Relaxed structures: I4/mcm CuAl2(101) on Pnma Pt3Ge2(001)

4 cells of CuAl2(101) on 1 of Pt3Ge2(001), with [10-1] along [010]; the film is strained by +2.5% and −1.3% in the plane and −0.2% along its normal. The learned potential PET-MAD placed the film on the substrate, for up to three pairs of terminations. DFT then relaxed up to 6 Å on each side of the interface, with the rest of the substrate held and the rest of the film rigid, and the same atoms of each slab alone.

The interface (56 Al, 28 Cu, 32 Ge and 48 Pt atoms), relaxed in r2SCAN+rVV10:
164
Lattice="7.5684 0 0 0 12.2836 0 0 0 40.32" pbc="T T F"
Ge 3.711 9.257 6.686
Pt 5.719 9.594 8.108
Ge 3.654 3.029 8.315
Pt 4.182 7.293 8.304
Pt 1.859 8.842 8.258
Ge 1.828 6.392 8.372
Pt 7.119 7.311 8.398
Pt 3.398 11.146 8.376
Ge 5.746 12.048 8.404
Pt 0.437 11.117 8.477
Pt 3.335 5.029 9.8
Ge 1.881 0.149 9.944
Pt 4.246 1.113 9.867
Pt 5.679 3.5 9.866
Pt 0.48 4.994 9.902
Ge 5.692 6 9.874
Ge 3.894 9.206 9.942
Pt 7.089 1.144 9.964
Ge 7.457 9.206 9.972
Pt 1.892 2.641 10.091
Pt 1.894 8.754 11.505
Ge 3.929 3.109 11.64
Ge 7.438 3.118 11.628
Pt 4.23 7.226 11.632
Ge 1.886 6.193 11.65
Pt 7.111 7.239 11.688
Pt 0.458 11.163 11.707
Pt 3.347 11.169 11.657
Ge 5.688 12.175 11.695
Pt 5.673 9.631 11.778
Pt 1.892 2.667 13.149
Ge 1.892 0.116 13.35
Pt 4.225 1.121 13.365
Pt 7.128 1.121 13.365
Pt 0.449 5.053 13.394
Pt 3.336 5.053 13.394
Ge 5.676 6.065 13.392
Ge 0.196 9.159 13.378
Ge 3.589 9.159 13.378
Pt 5.676 3.502 13.571
Pt 5.676 9.644 14.899
Ge 0.196 3.018 15.092
Ge 3.589 3.018 15.092
Ge 1.892 6.258 15.12
Pt 4.225 7.263 15.104
Pt 7.128 7.263 15.104
Pt 0.449 11.195 15.076
Pt 3.336 11.195 15.076
Ge 5.676 12.206 15.078
Pt 1.892 8.809 15.321
Pt 5.689 3.498 16.534
Ge 1.908 0.102 16.78
Pt 4.234 1.132 16.831
Pt 7.119 1.112 16.788
Pt 3.37 5.032 16.828
Pt 0.445 5.067 16.843
Ge 5.678 6.038 16.811
Ge 3.963 9.249 16.818
Ge 7.417 9.264 16.8
Pt 1.878 2.667 16.965
Pt 1.866 8.828 18.423
Ge 3.902 3.073 18.502
Ge 7.396 3.101 18.453
Ge 1.917 6.287 18.53
Pt 7.112 7.239 18.538
Pt 4.248 7.255 18.531
Pt 0.463 11.207 18.458
Pt 3.452 11.233 18.513
Ge 5.69 12.217 18.562
Pt 5.74 9.643 18.732
Ge 1.95 0.258 19.957
Pt 1.919 2.724 20.012
Ge 3.647 9.261 20.083
Pt 7.105 1.085 20.166
Pt 5.636 3.499 20.176
Pt 0.464 5.106 20.188
Pt 3.382 5.155 20.299
Al 5.73 6.114 20.347
Ge 0.144 8.989 20.399
Pt 3.823 11.747 21.455
Al 6.388 11.003 21.694
Al 3.321 7.146 21.823
Al 5.339 1.442 21.853
Ge 7.394 3.286 21.889
Cu 0.499 6.966 22.004
Al 2.636 1.612 22.128
Cu 4.121 3.567 22.269
Al 1.939 4.761 22.296
Cu 4.264 9.398 22.322
Cu 0.216 0.682 22.579
Al 1.788 10.85 22.627
Al 5.863 7.551 22.811
Al 0.652 8.757 23.738
Al 4.379 5.515 23.849
Al 4.386 11.663 23.865
Cu 5.878 3.455 23.992
Cu 2.021 6.62 23.98
Al 0.847 2.701 24.075
Cu 5.828 9.62 24.119
Cu 1.951 0.498 24.244
Al 7.298 5.597 24.296
Al 3.577 2.592 24.516
Al 3.508 8.62 24.517
Al 7.257 11.602 24.512
Al 5.878 1.425 25.583
Al 2.044 4.573 25.634
Al 2.073 10.641 25.633
Al 5.878 7.522 25.654
Cu 3.56 0.445 25.962
Cu 7.261 3.543 25.999
Cu 3.511 6.559 25.96
Cu 7.315 9.608 26.002
Al 4.973 4.479 26.328
Al 1.199 7.55 26.256
Al 4.996 10.594 26.347
Al 1.197 1.394 26.464
Al 3.541 2.498 27.503
Al 7.326 5.568 27.503
Al 3.541 8.639 27.503
Al 7.326 11.71 27.503
Cu 4.995 0.417 27.847
Cu 1.21 3.488 27.847
Cu 4.995 6.558 27.847
Cu 1.21 9.629 27.847
Al 6.443 2.505 28.196
Al 2.659 5.576 28.196
Al 6.443 8.647 28.196
Al 2.659 11.718 28.196
Al 1.266 1.44 29.361
Al 5.05 4.511 29.361
Al 1.266 7.582 29.361
Al 5.05 10.653 29.361
Cu 6.516 0.432 29.691
Cu 2.732 3.503 29.691
Cu 6.516 6.574 29.691
Cu 2.732 9.645 29.691
Al 4.19 1.441 30.06
Al 0.405 4.512 30.06
Al 4.19 7.583 30.06
Al 0.405 10.654 30.06
Al 6.548 2.492 31.176
Al 2.764 5.563 31.176
Al 6.548 8.634 31.176
Al 2.764 11.705 31.176
Cu 0.482 0.447 31.56
Cu 4.266 3.518 31.56
Cu 0.482 6.589 31.56
Cu 4.266 9.659 31.56
Al 2.004 2.488 31.92
Al 5.789 5.559 31.92
Al 2.004 8.63 31.92
Al 5.789 11.701 31.92
Al 4.388 1.483 33.083
Al 0.603 4.554 33.083
Al 4.388 7.625 33.083
Al 0.603 10.695 33.083
Cu 2.073 0.441 33.464
Cu 5.857 3.512 33.464
Cu 2.073 6.583 33.464
Cu 5.857 9.654 33.464
Al 7.559 1.806 33.667
Al 3.775 4.877 33.667
Al 7.559 7.948 33.667
Al 3.775 11.019 33.667

The strained slab of I4/mcm CuAl2(101) alone (56 Al and 28 Cu atoms), relaxed in r2SCAN+rVV10:
84
Lattice="7.5684 0 0 0 12.2836 0 0 0 25.6" pbc="T T F"
Al 2.63 1.868 6.935
Al 6.413 4.94 6.934
Al 2.632 8.008 6.936
Al 6.415 11.08 6.935
Cu 0.573 0.505 7.217
Cu 4.357 3.576 7.217
Cu 0.573 6.647 7.216
Cu 4.357 9.719 7.217
Al 5.848 1.532 7.615
Al 2.064 4.603 7.615
Al 5.848 7.674 7.615
Al 2.064 10.744 7.615
Al 0.625 2.574 8.734
Al 4.409 5.645 8.734
Al 0.625 8.715 8.734
Al 4.409 11.787 8.734
Cu 2.135 0.521 9.098
Cu 5.919 3.592 9.098
Cu 2.135 6.663 9.099
Cu 5.919 9.734 9.098
Al 3.615 2.592 9.441
Al 7.399 5.662 9.441
Al 3.615 8.734 9.442
Al 7.399 11.804 9.441
Al 5.947 1.515 10.588
Al 2.163 4.586 10.588
Al 5.947 7.657 10.588
Al 2.163 10.728 10.588
Cu 3.637 0.505 10.955
Cu 7.421 3.576 10.955
Cu 3.637 6.646 10.955
Cu 7.421 9.717 10.955
Al 1.299 1.491 11.288
Al 5.083 4.562 11.287
Al 1.298 7.633 11.288
Al 5.083 10.704 11.288
Al 3.654 2.578 12.459
Al 7.438 5.648 12.459
Al 3.654 8.719 12.459
Al 7.438 11.79 12.459
Cu 5.107 0.497 12.803
Cu 1.323 3.567 12.803
Cu 5.107 6.638 12.803
Cu 1.323 9.709 12.803
Al 6.556 2.585 13.151
Al 2.772 5.656 13.151
Al 6.556 8.727 13.151
Al 2.772 11.798 13.151
Al 1.378 1.52 14.316
Al 5.162 4.591 14.316
Al 1.378 7.662 14.316
Al 5.162 10.733 14.316
Cu 6.629 0.512 14.647
Cu 2.845 3.583 14.647
Cu 6.629 6.654 14.647
Cu 2.845 9.725 14.647
Al 4.302 1.521 15.015
Al 0.518 4.592 15.015
Al 4.302 7.663 15.015
Al 0.518 10.734 15.015
Al 6.66 2.572 16.131
Al 2.876 5.643 16.131
Al 6.66 8.714 16.131
Al 2.876 11.785 16.131
Cu 0.594 0.527 16.515
Cu 4.378 3.598 16.515
Cu 0.594 6.669 16.515
Cu 4.378 9.739 16.515
Al 2.117 2.568 16.875
Al 5.901 5.639 16.875
Al 2.117 8.71 16.875
Al 5.901 11.781 16.875
Al 4.5 1.563 18.038
Al 0.716 4.634 18.038
Al 4.5 7.705 18.038
Al 0.716 10.775 18.038
Cu 2.185 0.521 18.419
Cu 5.969 3.592 18.419
Cu 2.185 6.663 18.419
Cu 5.969 9.734 18.419
Al 0.103 1.886 18.622
Al 3.887 4.957 18.622
Al 0.103 8.028 18.622
Al 3.887 11.099 18.622

The interface (56 Al, 28 Cu, 32 Ge and 48 Pt atoms), relaxed in r2SCAN+rVV10:
164
Lattice="7.5684 0 0 0 12.2836 0 0 0 40.32" pbc="T T F"
Ge 0.092 9.242 6.512
Ge 3.7 9.252 6.51
Pt 5.679 9.644 7.94
Ge 1.889 6.27 8.04
Pt 1.897 8.779 8.139
Ge 5.675 12.196 8.093
Pt 4.211 7.31 8.185
Pt 7.149 7.307 8.183
Pt 0.41 11.128 8.26
Pt 3.376 11.127 8.26
Ge 1.893 0.221 9.717
Pt 0.486 5.011 9.69
Pt 3.3 5.011 9.686
Ge 5.676 5.959 9.667
Pt 4.261 1.144 9.774
Pt 7.094 1.151 9.772
Pt 5.675 3.49 9.768
Ge 3.914 9.215 9.839
Ge 7.442 9.217 9.837
Pt 1.896 2.686 9.97
Pt 1.892 8.727 11.316
Ge 3.904 3.128 11.42
Ge 7.454 3.13 11.417
Ge 1.893 6.174 11.463
Pt 4.25 7.232 11.49
Pt 7.102 7.234 11.487
Pt 0.468 11.175 11.495
Pt 3.319 11.167 11.5
Ge 5.677 12.201 11.49
Pt 5.676 9.665 11.643
Pt 1.892 2.667 12.97
Ge 1.892 0.116 13.171
Pt 4.225 1.121 13.186
Pt 7.128 1.121 13.186
Pt 0.449 5.053 13.215
Pt 3.336 5.053 13.215
Ge 5.676 6.065 13.213
Ge 0.196 9.159 13.199
Ge 3.589 9.159 13.199
Pt 5.676 3.502 13.392
Pt 5.676 9.644 14.72
Ge 0.196 3.018 14.913
Ge 3.589 3.018 14.913
Ge 1.892 6.258 14.941
Pt 4.225 7.263 14.926
Pt 7.128 7.263 14.926
Pt 0.449 11.195 14.897
Pt 3.336 11.195 14.897
Ge 5.676 12.206 14.899
Pt 1.892 8.809 15.142
Pt 5.668 3.503 16.327
Ge 1.89 0.073 16.644
Pt 3.342 5.056 16.637
Ge 5.68 6.048 16.628
Pt 4.286 1.095 16.701
Pt 7.099 1.068 16.738
Pt 1.902 2.608 16.696
Pt 0.453 5.046 16.664
Ge 3.971 9.21 16.684
Ge 7.456 9.269 16.688
Pt 1.937 8.818 18.109
Ge 7.311 3.139 18.212
Ge 4.046 3.207 18.28
Pt 7.139 7.29 18.27
Pt 3.392 11.14 18.257
Ge 1.93 6.359 18.386
Pt 4.276 7.252 18.371
Pt 5.717 9.59 18.394
Pt 0.508 11.125 18.427
Ge 5.762 12.071 18.498
Pt 1.9 2.496 19.477
Pt 0.4 5.024 19.852
Pt 4.25 1.127 19.982
Ge 2.034 12.267 19.97
Ge 5.762 6.309 20.138
Pt 5.569 3.612 20.275
Pt 3.263 5.391 20.36
Ge 7.497 2.089 20.771
Pt 6.476 12.042 21.013
Ge 3.195 3.186 21.449
Al 1.341 5.542 22.046
Al 5.688 7.867 22.121
Al 5.399 1.73 22.206
Al 1.181 11.42 22.173
Cu 2.968 0.855 22.406
Cu 6.928 3.951 22.433
Cu 3.115 7.204 22.363
Cu 6.796 9.951 22.412
Al 4.566 11.161 22.441
Al 4.67 5.116 22.608
Al 0.86 8.127 22.838
Al 0.795 1.871 23.181
Al 3.234 9.268 23.795
Al 3.247 3.079 24.036
Al 6.947 6.074 23.968
Al 6.766 12.086 23.955
Cu 4.627 7.084 24.245
Cu 4.53 0.917 24.315
Cu 0.885 4.09 24.251
Cu 0.826 10.161 24.282
Al 6.074 3.004 24.629
Al 2.348 6.119 24.592
Al 2.233 12.243 24.648
Al 6.086 9.164 24.663
Al 4.654 5 25.772
Al 0.878 8.07 25.775
Al 4.618 11.136 25.765
Al 0.842 1.974 25.873
Cu 6.096 7.072 26.133
Cu 2.33 10.152 26.113
Cu 6.073 0.928 26.155
Cu 2.309 4.044 26.156
Al 3.762 8.082 26.427
Al 3.773 1.93 26.526
Al 7.552 4.992 26.485
Al 7.544 11.13 26.491
Al 6.106 3.023 27.655
Al 2.321 6.094 27.655
Al 6.106 9.165 27.655
Al 2.321 12.235 27.655
Cu 7.559 0.942 28
Cu 3.775 4.013 28
Cu 7.559 7.084 28
Cu 3.775 10.155 28
Al 1.439 3.03 28.348
Al 5.223 6.101 28.348
Al 1.439 9.172 28.348
Al 5.223 12.243 28.348
Al 3.83 1.966 29.513
Al 0.046 5.037 29.513
Al 3.83 8.107 29.513
Al 0.046 11.178 29.513
Cu 1.512 0.958 29.843
Cu 5.296 4.029 29.843
Cu 1.512 7.099 29.843
Cu 5.296 10.17 29.843
Al 6.754 1.966 30.212
Al 2.97 5.037 30.212
Al 6.754 8.108 30.212
Al 2.97 11.179 30.212
Al 1.544 3.017 31.328
Al 5.328 6.088 31.328
Al 1.544 9.159 31.328
Al 5.328 12.23 31.328
Cu 3.046 0.972 31.712
Cu 6.83 4.043 31.712
Cu 3.046 7.114 31.712
Cu 6.83 10.185 31.712
Al 4.569 3.013 32.072
Al 0.784 6.084 32.072
Al 4.569 9.155 32.072
Al 0.784 12.226 32.072
Al 6.952 2.008 33.235
Al 3.167 5.079 33.235
Al 6.952 8.15 33.235
Al 3.167 11.221 33.235
Cu 4.637 0.966 33.616
Cu 0.853 4.037 33.616
Cu 4.637 7.108 33.616
Cu 0.853 10.179 33.616
Al 2.555 2.332 33.819
Al 6.339 5.402 33.819
Al 2.555 8.473 33.819
Al 6.339 11.544 33.819

The interface (56 Al, 28 Cu, 32 Ge and 48 Pt atoms), relaxed in r2SCAN+rVV10:
164
Lattice="7.5684 0 0 0 12.2836 0 0 0 40.96" pbc="T T F"
Ge 0.106 3.059 6.817
Ge 3.685 3.066 6.816
Pt 5.678 3.48 8.215
Ge 5.675 6.035 8.372
Pt 4.197 1.144 8.53
Pt 7.163 1.141 8.528
Pt 1.897 2.645 8.513
Pt 0.403 4.982 8.544
Pt 3.383 4.98 8.544
Ge 1.895 0.149 8.589
Ge 1.893 6.31 10.03
Ge 5.677 12.05 10.004
Pt 4.266 7.272 10.067
Pt 7.09 7.278 10.064
Pt 1.896 8.787 10.092
Pt 0.46 11.13 10.1
Pt 3.326 11.13 10.101
Ge 3.924 3.106 10.156
Ge 7.431 3.107 10.153
Pt 5.677 9.585 10.318
Pt 1.892 2.617 11.636
Ge 1.891 0.09 11.804
Pt 4.249 1.107 11.792
Pt 7.103 1.108 11.791
Pt 0.471 5.049 11.838
Pt 3.317 5.042 11.844
Ge 5.678 6.083 11.812
Ge 0.134 9.171 11.766
Ge 3.655 9.171 11.768
Pt 5.677 3.537 11.953
Pt 5.676 9.644 13.329
Ge 0.196 3.018 13.522
Ge 3.589 3.018 13.522
Ge 1.892 6.258 13.55
Pt 4.225 7.263 13.535
Pt 7.128 7.263 13.535
Pt 0.449 11.195 13.506
Pt 3.336 11.195 13.506
Ge 5.676 12.206 13.508
Pt 1.892 8.809 13.751
Pt 5.676 3.475 15.018
Pt 0.441 5.021 15.235
Pt 3.344 5.021 15.235
Ge 5.676 6.026 15.219
Ge 3.98 9.266 15.248
Ge 7.373 9.266 15.248
Ge 1.892 0.077 15.261
Pt 4.233 1.089 15.263
Pt 7.12 1.089 15.263
Pt 1.892 2.64 15.44
Pt 1.88 8.773 16.665
Ge 1.893 6.228 16.942
Pt 7.113 7.218 16.946
Ge 3.97 3.089 16.998
Ge 7.468 3.147 17.002
Pt 4.248 7.236 16.967
Pt 5.696 9.669 17.038
Ge 5.685 12.196 16.997
Pt 0.507 11.188 17.079
Pt 3.331 11.209 17.073
Pt 1.936 2.718 18.415
Ge 3.538 9.139 18.536
Pt 7.181 1.17 18.601
Pt 3.357 5.009 18.583
Ge 0.272 9.056 18.619
Pt 4.29 1.171 18.743
Pt 5.725 3.485 18.698
Pt 0.499 5.045 18.714
Ge 5.719 5.962 18.728
Ge 1.983 0.263 18.815
Pt 5.704 9.776 19.819
Pt 4.181 7.271 20.186
Ge 5.817 0.014 20.286
Pt 0.484 11.174 20.295
Ge 1.99 5.972 20.479
Pt 1.793 8.688 20.621
Pt 7.065 6.922 20.686
Ge 3.724 10.207 21.096
Pt 2.711 0.26 21.335
Ge 7 9.122 21.798
Al 5.149 6.763 22.375
Al 4.989 0.887 22.494
Al 1.914 4.42 22.459
Al 1.633 10.582 22.53
Cu 3.04 2.346 22.749
Cu 6.924 5.102 22.688
Cu 6.78 11.462 22.727
Al 0.818 1.143 22.803
Cu 3.166 8.349 22.767
Al 0.91 7.186 22.935
Al 4.667 4.175 23.162
Al 4.609 10.432 23.5
Al 7.043 3.046 24.126
Al 3.02 0.212 24.292
Al 3.19 6.228 24.294
Al 7.056 9.235 24.374
Cu 4.638 2.144 24.613
Cu 0.867 5.227 24.578
Cu 4.695 8.219 24.581
Cu 0.774 11.389 24.644
Al 6.156 6.189 24.919
Al 6.046 0.065 24.971
Al 2.33 3.141 24.994
Al 2.315 9.303 24.96
Al 0.86 1.169 26.093
Al 4.69 4.239 26.103
Al 0.893 7.306 26.104
Al 4.652 10.335 26.197
Cu 6.142 2.155 26.442
Cu 2.34 5.235 26.462
Cu 6.118 8.265 26.487
Cu 2.316 11.378 26.488
Al 3.787 1.178 26.822
Al 0.004 4.226 26.757
Al 3.795 7.314 26.815
Al 0.014 10.382 26.858
Al 6.133 0.073 27.985
Al 2.349 3.144 27.985
Al 6.133 6.215 27.985
Al 2.349 9.286 27.985
Cu 0.018 2.154 28.329
Cu 3.802 5.225 28.329
Cu 0.018 8.296 28.329
Cu 3.802 11.367 28.329
Al 1.467 0.066 28.678
Al 5.251 3.136 28.678
Al 1.467 6.207 28.678
Al 5.251 9.278 28.678
Al 3.857 1.13 29.843
Al 0.073 4.201 29.843
Al 3.857 7.272 29.843
Al 0.073 10.343 29.843
Cu 1.54 2.138 30.173
Cu 5.324 5.209 30.173
Cu 1.54 8.28 30.173
Cu 5.324 11.351 30.173
Al 6.781 1.13 30.542
Al 2.997 4.201 30.542
Al 6.781 7.272 30.542
Al 2.997 10.342 30.542
Al 1.571 0.079 31.658
Al 5.355 3.15 31.658
Al 1.571 6.221 31.658
Al 5.355 9.291 31.658
Cu 3.073 2.124 32.042
Cu 6.857 5.195 32.042
Cu 3.073 8.266 32.042
Cu 6.857 11.337 32.042
Al 4.596 0.083 32.402
Al 0.812 3.154 32.402
Al 4.596 6.225 32.402
Al 0.812 9.296 32.402
Al 6.979 1.088 33.565
Al 3.195 4.159 33.565
Al 6.979 7.23 33.565
Al 3.195 10.301 33.565
Cu 4.664 2.13 33.946
Cu 0.88 5.201 33.946
Cu 4.664 8.272 33.946
Cu 0.88 11.342 33.946
Al 2.582 0.765 34.149
Al 6.367 3.836 34.149
Al 2.582 6.906 34.149
Al 6.367 9.977 34.149
